Relaxed surfaces of Al5Se8 (F-43m)

Miller indices refer to the conventional cell with roughly a = 10.5 Å. A slab's termination, or an adsorbate's site, needn't be the most stable one. Unless it was free, the lattice is the bulk crystal's, which may come from another functional.

A (100) slab with H added as an adsorbate (10 Al, 1 H and 16 Se atoms), relaxed in r2SCAN with the first 13 atoms held:
27
Lattice="7.3848 0 0 0 7.3848 0 0 0 21.9344" pbc="T T F"
Se 1.983 0 5.555
Se 5.402 0 5.555
Se 2.129 3.692 5.717
Se 5.255 3.692 5.717
Al 3.692 1.721 6.212
Al 3.692 5.664 6.212
Al 0 0 6.998
Al 1.999 3.692 8.272
Al 5.386 3.692 8.272
Se 0 2.01 8.396
Se 0 5.375 8.396
Se 3.692 1.896 8.572
Se 3.692 5.489 8.572
Se 1.781 0.014 10.933
Se 5.604 0.02 10.884
Se 1.693 3.688 11.001
Se 5.706 3.692 11.039
Al 0.012 1.739 11.175
Al 0.003 5.702 11.21
Al 3.694 3.567 12.41
Al 5.203 7.073 13.176
Al 1.855 0.06 13.305
Se 0.17 1.852 13.816
H 0.826 3.171 13.775
Se 7.276 5.94 13.789
Se 3.793 1.578 13.912
Se 3.508 5.503 13.888

A (100) slab (10 Al and 16 Se atoms), relaxed in r2SCAN with the first 13 atoms held:
26
Lattice="7.3848 0 0 0 7.3848 0 0 0 21.9344" pbc="T T F"
Se 1.983 0 5.555
Se 5.402 0 5.555
Se 2.129 3.692 5.717
Se 5.255 3.692 5.717
Al 3.692 1.721 6.212
Al 3.692 5.664 6.212
Al 0 0 6.998
Al 1.999 3.692 8.272
Al 5.386 3.692 8.272
Se 0 2.01 8.396
Se 0 5.375 8.396
Se 3.692 1.896 8.572
Se 3.692 5.489 8.572
Se 5.589 0 10.865
Se 1.797 7.383 10.864
Se 1.683 3.692 11.039
Se 5.704 3.691 11.038
Al 0.002 1.692 11.171
Al 0.001 5.691 11.172
Al 3.694 3.692 12.439
Al 5.415 0.001 13.228
Al 1.971 7.384 13.228
Se 0.001 1.567 13.716
Se 0.002 5.816 13.715
Se 3.693 1.711 13.88
Se 3.694 5.674 13.88
